Relaxed structures from a DFT study of Si on Ga's site at the threading edge (a-type) dislocation in GaN (P63mc)

They can include metastable forms and reference structures, such as a clean host or a free molecule. Learned potentials proposed many of the starting structures, and made any amorphous part.

The defect in the dipole's cell (Ga339N340Si, charge +1), relaxed in r2SCAN:
680
Lattice="27.1054 0 -0.0001 1.511 27.6512 -0.0001 0 0 10.3674" pbc="T T T"
Ga 16.191 1.608 0
Ga 19.52 1.55 0.003
Ga 22.857 1.598 0
Ga 12.819 1.77 0
Ga 26.249 1.755 0.001
Ga 2.556 1.935 0
Ga 9.426 1.947 0
Ga 4.122 4.735 0
Ga 7.867 4.754 0.001
Ga 17.973 9.807 0.001
Ga 21.074 9.772 0
Ga 24.166 9.85 0.001
Ga 14.91 9.945 0
Ga 27.194 10.045 -0.001
Ga 11.896 10.133 -0.001
Ga 19.519 12.542 0.002
Ga 22.58 12.564 0.002
Ga 16.496 12.694 0
Ga 25.589 12.765 -0.001
Ga 13.502 12.9 -0.001
Ga 10.527 13.126 -0.001
Ga 21.038 15.253 0
Ga 18.053 15.421 0.001
Ga 24.019 15.464 0
Ga 15.082 15.67 0.001
Ga 26.977 15.772 0
Ga 12.082 15.866 0.002
Ga 2.894 15.976 0.002
Ga 9.047 16.016 0.002
Ga 5.968 16.057 0.001
Ga 19.648 18.086 0.001
Ga 22.415 18.103 0.001
Ga 16.744 18.425 0.005
Ga 25.316 18.486 0.005
Ga 13.706 18.609 0.005
Ga 1.265 18.686 0.004
Ga 10.626 18.748 0.003
Ga 4.375 18.797 0.003
Ga 7.507 18.816 0.002
Ga 18.903 21.113 0.008
Ga 23.156 21.134 0.006
Ga 15.591 21.287 0.003
Ga 26.484 21.333 0.003
Ga 12.346 21.447 0.001
Ga 2.648 21.488 0.001
Ga 9.12 21.541 0.001
Ga 5.89 21.557 0.001
Si 21.031 23.721 0.008
Ga 17.523 23.918 0.019
Ga 24.552 23.937 0.021
Ga 14.149 24.078 0.003
Ga 27.944 24.101 0.004
Ga 4.195 24.242 0.001
Ga 10.811 24.226 0.001
Ga 7.507 24.283 0.001
Ga 19.328 26.479 0.01
Ga 22.737 26.482 0.01
Ga 15.933 26.666 0.005
Ga 26.148 26.67 0.005
Ga 2.444 26.842 0.003
Ga 12.552 26.839 0.002
Ga 5.835 26.992 0
Ga 9.176 26.991 0
N 21.031 23.663 1.809
N 5.211 7.797 1.95
N 17.977 9.816 1.945
N 21.077 9.779 1.944
N 24.17 9.858 1.944
N 14.906 9.957 1.947
N 11.879 10.147 1.945
N 27.21 10.055 1.942
N 3.034 10.378 1.923
N 8.943 10.42 1.923
N 5.988 10.652 1.899
N 19.526 12.561 1.937
N 22.573 12.582 1.936
N 16.504 12.708 1.941
N 25.581 12.777 1.939
N 13.51 12.92 1.944
N 1.434 13.071 1.936
N 10.533 13.139 1.938
N 4.437 13.296 1.929
N 7.526 13.317 1.929
N 21.037 15.294 1.92
N 18.048 15.432 1.933
N 24.021 15.474 1.931
N 15.086 15.691 1.944
N 26.971 15.788 1.941
N 12.089 15.884 1.944
N 2.884 15.994 1.94
N 9.058 16.035 1.941
N 5.969 16.072 1.94
N 19.573 18.113 1.914
N 22.486 18.13 1.913
N 16.697 18.447 1.941
N 25.359 18.504 1.94
N 13.688 18.625 1.946
N 1.281 18.699 1.944
N 4.381 18.804 1.946
N 7.51 18.823 1.947
N 10.625 18.76 1.947
N 18.594 21.158 1.922
N 23.459 21.179 1.921
N 19.521 1.529 1.966
N 16.196 1.585 1.965
N 22.854 1.571 1.965
N 12.821 1.744 1.965
N 26.247 1.723 1.965
N 2.558 1.908 1.968
N 9.424 1.923 1.968
N 5.995 2.085 1.974
N 17.882 4.277 1.96
N 21.164 4.263 1.96
N 24.47 4.332 1.96
N 14.588 4.369 1.961
N 0.729 4.492 1.963
N 11.244 4.534 1.964
N 4.167 4.706 1.972
N 7.819 4.725 1.973
N 19.524 7.008 1.953
N 22.733 7.029 1.953
N 16.323 7.074 1.954
N 25.954 7.142 1.953
N 13.121 7.213 1.955
N 2.092 7.36 1.951
N 9.893 7.413 1.952
N 6.78 7.808 1.951
N 15.499 21.303 1.952
N 26.572 21.344 1.952
N 12.321 21.449 1.954
N 2.673 21.484 1.954
N 9.116 21.538 1.954
N 5.897 21.552 1.954
N 17.512 23.891 1.967
N 24.559 23.905 1.966
N 14.142 24.062 1.963
N 27.951 24.081 1.963
N 4.196 24.222 1.962
N 10.811 24.21 1.962
N 7.507 24.268 1.962
N 19.35 26.461 1.97
N 22.714 26.46 1.969
N 15.945 26.636 1.968
N 26.136 26.635 1.968
N 2.439 26.812 1.966
N 12.557 26.813 1.966
N 5.83 26.966 1.967
N 9.181 26.966 1.968
Ga 19.915 19.931 2.503
Ga 22.142 19.947 2.502
Ga 17.85 0.682 2.594
Ga 21.193 0.681 2.595
Ga 14.47 0.831 2.594
Ga 24.586 0.827 2.595
Ga 0.889 1 2.595
Ga 11.084 1.004 2.595
Ga 4.308 1.17 2.592
Ga 7.68 1.172 2.592
Ga 16.217 3.441 2.592
Ga 19.52 3.385 2.592
Ga 22.83 3.425 2.592
Ga 12.881 3.59 2.592
Ga 26.186 3.566 2.592
Ga 2.483 3.751 2.596
Ga 9.498 3.77 2.596
Ga 5.995 3.966 2.597
Ga 17.908 6.125 2.592
Ga 21.135 6.109 2.592
Ga 14.685 6.218 2.591
Ga 24.374 6.176 2.591
Ga 0.529 6.332 2.59
Ga 11.449 6.379 2.59
Ga 3.819 6.532 2.591
Ga 8.174 6.554 2.592
Ga 19.519 8.849 2.594
Ga 16.401 8.918 2.594
Ga 22.65 8.868 2.594
Ga 25.758 8.98 2.594
Ga 13.323 9.059 2.595
Ga 1.701 9.187 2.595
Ga 10.291 9.248 2.595
Ga 4.61 9.555 2.588
Ga 7.378 9.572 2.588
Ga 17.978 11.648 2.594
Ga 21.057 11.607 2.593
Ga 24.132 11.689 2.593
Ga 14.944 11.8 2.593
Ga 27.152 11.896 2.591
Ga 11.946 12 2.592
Ga 3.007 12.199 2.59
Ga 8.973 12.242 2.591
Ga 5.988 12.408 2.59
Ga 19.511 14.375 2.591
Ga 22.575 14.396 2.591
Ga 16.499 14.539 2.592
Ga 25.583 14.606 2.59
Ga 13.525 14.768 2.591
Ga 1.437 14.9 2.591
Ga 10.53 14.97 2.592
Ga 4.446 15.1 2.593
Ga 7.507 15.121 2.593
Ga 21.036 17.086 2.577
Ga 18.057 17.246 2.589
Ga 24.014 17.287 2.588
Ga 15.132 17.533 2.593
Ga 26.935 17.62 2.593
Ga 12.116 17.719 2.592
Ga 2.86 17.814 2.593
Ga 5.952 17.891 2.593
Ga 9.053 17.857 2.593
Ga 16.984 20.261 2.59
Ga 25.079 20.311 2.59
Ga 13.86 20.453 2.589
Ga 28.221 20.518 2.589
Ga 4.306 20.629 2.59
Ga 10.693 20.588 2.59
Ga 7.504 20.65 2.59
Ga 19.128 22.909 2.573
Ga 22.935 22.929 2.572
Ga 15.753 23.117 2.593
Ga 26.326 23.154 2.594
Ga 2.563 23.31 2.591
Ga 12.432 23.278 2.59
Ga 5.865 23.383 2.591
Ga 9.145 23.371 2.591
Ga 21.031 25.566 2.564
Ga 17.594 25.727 2.601
Ga 24.477 25.738 2.602
Ga 14.203 25.897 2.595
Ga 27.888 25.913 2.595
Ga 4.168 26.062 2.592
Ga 7.506 26.11 2.592
Ga 10.836 26.052 2.592
N 17.912 6.125 4.545
N 21.128 6.112 4.545
N 14.711 6.215 4.544
N 24.348 6.179 4.544
N 0.447 6.322 4.54
N 11.534 6.363 4.541
N 3.561 6.489 4.521
N 8.438 6.51 4.521
N 19.516 8.842 4.538
N 16.403 8.906 4.538
N 22.643 8.861 4.537
N 13.341 9.042 4.537
N 25.741 8.967 4.535
N 1.662 9.166 4.53
N 10.334 9.223 4.532
N 4.538 9.539 4.5
N 7.453 9.556 4.501
N 17.968 11.632 4.533
N 21.056 11.594 4.532
N 24.14 11.673 4.531
N 14.938 11.784 4.535
N 27.158 11.881 4.532
N 11.943 11.979 4.535
N 3.003 12.194 4.522
N 8.979 12.236 4.523
N 5.989 12.373 4.511
N 19.5 14.349 4.522
N 22.588 14.37 4.522
N 16.493 14.528 4.531
N 25.59 14.598 4.529
N 13.519 14.75 4.536
N 1.442 14.892 4.53
N 10.524 14.96 4.533
N 4.452 15.085 4.527
N 7.5 15.106 4.528
N 21.038 17.014 4.493
N 18.084 17.246 4.517
N 23.991 17.289 4.516
N 15.153 17.523 4.538
N 26.916 17.615 4.535
N 12.123 17.711 4.54
N 2.853 17.809 4.537
N 5.948 17.887 4.537
N 9.05 17.85 4.538
N 20.248 19.858 4.549
N 21.814 19.869 4.549
N 17.146 20.258 4.548
N 24.922 20.311 4.546
N 13.913 20.454 4.549
N 28.17 20.524 4.548
N 4.29 20.636 4.546
N 10.707 20.592 4.547
N 7.502 20.657 4.546
N 19.224 22.941 4.536
N 22.843 22.96 4.535
N 21.031 25.567 4.536
N 17.849 0.691 4.561
N 21.193 0.692 4.561
N 14.475 0.848 4.558
N 24.581 0.849 4.557
N 0.884 1.027 4.559
N 11.088 1.026 4.559
N 4.312 1.203 4.563
N 7.676 1.202 4.563
N 19.519 3.394 4.553
N 22.827 3.438 4.553
N 16.219 3.45 4.553
N 12.89 3.601 4.553
N 26.175 3.582 4.553
N 2.469 3.764 4.56
N 9.514 3.779 4.561
N 5.996 4.025 4.573
N 15.795 23.132 4.561
N 26.285 23.172 4.561
N 2.549 23.331 4.555
N 12.446 23.294 4.555
N 5.86 23.401 4.552
N 9.147 23.386 4.553
N 17.61 25.737 4.566
N 24.461 25.752 4.566
N 14.212 25.917 4.559
N 27.878 25.938 4.559
N 4.167 26.089 4.558
N 7.505 26.132 4.557
N 10.836 26.076 4.558
Ga 4.885 7.715 5.084
Ga 7.111 7.731 5.086
Ga 16.188 1.614 5.184
Ga 19.52 1.557 5.183
Ga 22.86 1.603 5.184
Ga 12.819 1.77 5.184
Ga 26.249 1.754 5.184
Ga 2.556 1.935 5.184
Ga 9.426 1.947 5.184
Ga 5.995 2.121 5.181
Ga 17.881 4.295 5.182
Ga 21.162 4.282 5.182
Ga 14.592 4.386 5.18
Ga 24.465 4.353 5.18
Ga 0.711 4.509 5.178
Ga 11.262 4.546 5.177
Ga 4.122 4.736 5.184
Ga 7.867 4.754 5.184
Ga 19.522 7.014 5.182
Ga 22.72 7.036 5.181
Ga 16.333 7.077 5.181
Ga 25.911 7.146 5.179
Ga 13.166 7.211 5.178
Ga 1.946 7.352 5.178
Ga 10.043 7.402 5.179
Ga 17.973 9.808 5.184
Ga 21.074 9.773 5.184
Ga 14.91 9.946 5.183
Ga 24.166 9.85 5.184
Ga 27.195 10.045 5.183
Ga 11.895 10.133 5.183
Ga 3.012 10.376 5.178
Ga 8.968 10.417 5.178
Ga 5.99 10.576 5.166
Ga 19.519 12.543 5.185
Ga 22.58 12.564 5.185
Ga 16.496 12.694 5.184
Ga 25.589 12.765 5.183
Ga 13.502 12.899 5.183
Ga 1.444 13.059 5.182
Ga 10.527 13.126 5.183
Ga 4.452 13.267 5.181
Ga 7.514 13.288 5.181
Ga 21.038 15.254 5.184
Ga 18.053 15.421 5.184
Ga 24.019 15.464 5.184
Ga 15.08 15.667 5.185
Ga 26.979 15.769 5.184
Ga 12.081 15.866 5.186
Ga 2.894 15.975 5.185
Ga 9.047 16.016 5.185
Ga 5.969 16.057 5.184
Ga 19.648 18.089 5.182
Ga 22.416 18.106 5.183
Ga 16.737 18.418 5.191
Ga 25.323 18.479 5.191
Ga 13.704 18.607 5.188
Ga 1.268 18.684 5.188
Ga 10.625 18.748 5.187
Ga 4.376 18.796 5.186
Ga 7.507 18.816 5.186
Ga 18.858 21.113 5.186
Ga 23.201 21.135 5.184
Ga 15.581 21.286 5.185
Ga 26.494 21.332 5.185
Ga 12.343 21.447 5.185
Ga 2.651 21.488 5.185
Ga 9.119 21.542 5.185
Ga 5.891 21.557 5.185
Ga 21.031 23.696 5.16
Ga 17.535 23.895 5.192
Ga 24.536 23.912 5.193
Ga 14.146 24.077 5.188
Ga 27.946 24.101 5.189
Ga 4.196 24.242 5.185
Ga 10.81 24.227 5.185
Ga 7.506 24.284 5.185
Ga 19.349 26.491 5.179
Ga 22.715 26.492 5.179
Ga 15.938 26.663 5.188
Ga 26.142 26.667 5.188
Ga 2.443 26.842 5.186
Ga 12.553 26.839 5.186
Ga 5.835 26.993 5.184
Ga 9.176 26.991 5.184
N 19.521 1.53 7.148
N 12.822 1.743 7.149
N 26.246 1.722 7.149
N 17.882 4.277 7.144
N 21.163 4.262 7.143
N 24.469 4.331 7.144
N 14.589 4.368 7.145
N 0.728 4.492 7.147
N 11.244 4.533 7.148
N 19.524 7.008 7.137
N 22.733 7.029 7.137
N 16.323 7.074 7.138
N 25.954 7.142 7.137
N 13.122 7.212 7.139
N 2.092 7.359 7.135
N 9.893 7.413 7.136
N 5.211 7.797 7.134
N 6.78 7.807 7.135
N 17.977 9.816 7.129
N 21.077 9.779 7.128
N 24.17 9.858 7.128
N 14.906 9.957 7.131
N 11.879 10.147 7.128
N 27.21 10.054 7.126
N 3.034 10.378 7.106
N 8.943 10.42 7.107
N 5.988 10.652 7.083
N 19.526 12.561 7.12
N 22.573 12.582 7.119
N 16.504 12.708 7.125
N 25.581 12.777 7.122
N 13.51 12.921 7.128
N 1.434 13.071 7.12
N 10.534 13.139 7.122
N 4.437 13.296 7.112
N 7.526 13.317 7.113
N 21.037 15.293 7.104
N 18.048 15.431 7.117
N 24.021 15.474 7.115
N 15.086 15.692 7.129
N 26.97 15.789 7.125
N 12.089 15.885 7.127
N 2.884 15.994 7.123
N 9.058 16.035 7.124
N 5.969 16.072 7.123
N 19.573 18.109 7.095
N 22.487 18.125 7.094
N 16.7 18.451 7.129
N 25.357 18.507 7.127
N 13.689 18.626 7.13
N 1.28 18.7 7.128
N 4.38 18.804 7.13
N 7.51 18.823 7.13
N 10.625 18.76 7.131
N 18.605 21.174 7.124
N 23.448 21.193 7.123
N 15.503 21.303 7.136
N 26.568 21.344 7.135
N 12.322 21.449 7.138
N 2.672 21.484 7.138
N 9.116 21.538 7.138
N 5.896 21.551 7.138
N 21.03 23.64 7.13
N 14.149 24.06 7.15
N 27.943 24.079 7.149
N 4.194 24.222 7.146
N 10.814 24.209 7.147
N 7.507 24.267 7.146
N 2.438 26.811 7.15
N 12.559 26.812 7.15
N 16.198 1.582 7.151
N 22.851 1.568 7.151
N 2.558 1.907 7.152
N 9.424 1.923 7.152
N 5.995 2.085 7.158
N 4.167 4.705 7.155
N 7.819 4.725 7.156
N 17.545 23.879 7.167
N 24.526 23.893 7.167
N 19.366 26.452 7.161
N 22.698 26.452 7.16
N 15.949 26.633 7.152
N 26.132 26.631 7.152
N 5.83 26.965 7.151
N 9.182 26.966 7.151
Ga 19.916 19.927 7.675
Ga 22.141 19.943 7.673
Ga 17.855 0.675 7.773
Ga 21.187 0.673 7.772
Ga 14.473 0.828 7.776
Ga 24.584 0.824 7.776
Ga 0.888 0.999 7.778
Ga 11.085 1.004 7.778
Ga 4.308 1.17 7.775
Ga 7.681 1.172 7.775
Ga 16.218 3.438 7.775
Ga 19.52 3.384 7.775
Ga 22.829 3.422 7.775
Ga 12.881 3.589 7.776
Ga 26.185 3.564 7.776
Ga 2.483 3.75 7.78
Ga 9.499 3.769 7.78
Ga 5.995 3.966 7.781
Ga 17.908 6.124 7.775
Ga 21.135 6.108 7.775
Ga 14.686 6.217 7.775
Ga 24.373 6.176 7.775
Ga 0.529 6.332 7.774
Ga 11.449 6.378 7.774
Ga 3.819 6.532 7.775
Ga 8.174 6.554 7.776
Ga 19.519 8.849 7.777
Ga 16.401 8.917 7.778
Ga 22.65 8.868 7.777
Ga 25.757 8.98 7.778
Ga 13.323 9.058 7.778
Ga 1.701 9.187 7.779
Ga 10.291 9.248 7.779
Ga 4.61 9.555 7.772
Ga 7.378 9.572 7.771
Ga 17.978 11.648 7.777
Ga 21.057 11.607 7.776
Ga 24.132 11.689 7.777
Ga 14.944 11.8 7.777
Ga 27.152 11.896 7.775
Ga 11.946 12 7.775
Ga 3.007 12.199 7.774
Ga 8.973 12.242 7.774
Ga 5.988 12.408 7.774
Ga 19.511 14.375 7.775
Ga 22.575 14.396 7.774
Ga 16.498 14.539 7.775
Ga 25.583 14.606 7.774
Ga 13.525 14.768 7.775
Ga 1.436 14.901 7.775
Ga 10.53 14.971 7.775
Ga 4.446 15.1 7.777
Ga 7.507 15.121 7.776
Ga 21.036 17.085 7.76
Ga 18.057 17.245 7.772
Ga 24.014 17.286 7.771
Ga 15.133 17.536 7.777
Ga 26.934 17.623 7.777
Ga 12.117 17.72 7.776
Ga 2.859 17.815 7.777
Ga 5.952 17.892 7.776
Ga 9.053 17.857 7.776
Ga 16.994 20.27 7.774
Ga 25.07 20.319 7.774
Ga 13.864 20.455 7.772
Ga 28.217 20.52 7.773
Ga 4.305 20.629 7.774
Ga 10.694 20.589 7.774
Ga 7.504 20.651 7.774
Ga 19.208 22.922 7.773
Ga 22.857 22.938 7.773
Ga 15.774 23.118 7.769
Ga 26.306 23.155 7.769
Ga 2.559 23.31 7.773
Ga 12.437 23.278 7.773
Ga 5.864 23.383 7.774
Ga 9.146 23.371 7.774
Ga 21.031 25.527 7.76
Ga 17.602 25.72 7.77
Ga 24.468 25.732 7.77
Ga 14.207 25.896 7.776
Ga 27.884 25.911 7.777
Ga 4.167 26.061 7.776
Ga 7.506 26.11 7.775
Ga 10.838 26.051 7.776
N 17.86 0.669 9.743
N 21.182 0.669 9.742
N 14.477 0.846 9.741
N 24.579 0.847 9.74
N 0.883 1.026 9.742
N 11.089 1.026 9.742
N 4.312 1.202 9.746
N 7.677 1.202 9.747
N 16.223 3.444 9.737
N 19.519 3.387 9.737
N 22.823 3.432 9.736
N 12.891 3.6 9.737
N 26.174 3.581 9.736
N 2.468 3.764 9.744
N 9.514 3.778 9.745
N 17.913 6.123 9.729
N 21.127 6.109 9.729
N 14.712 6.213 9.728
N 24.347 6.176 9.727
N 0.447 6.321 9.724
N 11.535 6.363 9.725
N 3.561 6.489 9.704
N 8.438 6.51 9.705
N 19.516 8.841 9.722
N 16.403 8.905 9.722
N 22.643 8.861 9.721
N 13.342 9.041 9.72
N 25.741 8.967 9.718
N 1.662 9.166 9.714
N 10.334 9.223 9.716
N 4.538 9.539 9.684
N 7.453 9.556 9.684
N 17.968 11.631 9.716
N 21.056 11.594 9.715
N 24.14 11.673 9.715
N 14.939 11.784 9.719
N 27.157 11.882 9.716
N 11.944 11.98 9.719
N 3.002 12.195 9.706
N 8.979 12.236 9.707
N 5.989 12.373 9.694
N 19.499 14.349 9.706
N 22.589 14.37 9.705
N 16.494 14.529 9.714
N 25.59 14.598 9.712
N 13.52 14.752 9.72
N 1.441 14.894 9.714
N 10.525 14.961 9.717
N 4.451 15.085 9.711
N 7.5 15.106 9.712
N 21.038 17.012 9.677
N 18.085 17.247 9.701
N 23.989 17.29 9.7
N 15.158 17.528 9.722
N 26.911 17.621 9.72
N 12.125 17.713 9.723
N 2.851 17.81 9.72
N 5.947 17.888 9.72
N 9.051 17.851 9.722
N 20.253 19.85 9.725
N 21.808 19.861 9.725
N 17.168 20.277 9.731
N 24.899 20.331 9.729
N 13.921 20.457 9.733
N 28.162 20.527 9.732
N 4.287 20.637 9.73
N 10.71 20.592 9.731
N 7.503 20.657 9.73
N 15.815 23.131 9.741
N 26.268 23.171 9.74
N 2.544 23.33 9.738
N 12.451 23.293 9.738
N 5.86 23.4 9.736
N 9.148 23.386 9.736
N 17.609 25.735 9.74
N 24.461 25.75 9.739
N 14.213 25.916 9.742
N 27.877 25.936 9.742
N 4.167 26.089 9.742
N 7.505 26.132 9.74
N 10.836 26.075 9.742
N 5.996 4.025 9.757
N 19.413 22.989 9.789
N 22.651 23.003 9.788
N 21.03 25.428 9.791
Ga 4.884 7.715 10.268
Ga 7.111 7.731 10.269
Ga 5.99 10.576 10.349
Ga 5.995 2.121 10.365
Ga 17.882 4.292 10.366
Ga 21.161 4.28 10.366
Ga 14.593 4.384 10.363
Ga 24.464 4.351 10.364
Ga 0.711 4.509 10.361
Ga 11.263 4.546 10.361
Ga 19.522 7.014 10.365
Ga 22.719 7.035 10.365
Ga 16.334 7.076 10.364
Ga 25.91 7.144 10.362
Ga 13.167 7.21 10.362
Ga 1.946 7.352 10.362
Ga 10.043 7.402 10.362
Ga 3.012 10.377 10.361
Ga 8.969 10.417 10.361
Ga 1.443 13.06 10.365
Ga 4.451 13.268 10.365
Ga 7.514 13.288 10.365
